Relaxed crystal structures

TiNb7 (Im-3m), relaxed in r2SCAN:
{"group": "Im-3m", "cell": {"a": 6.592}, "sites": [["Ti", "2a", 0, 0, 0], ["Nb", "6b", 0, 0.5, 0.5], ["Nb", "8c", 0.25, 0.25, 0.25]]}
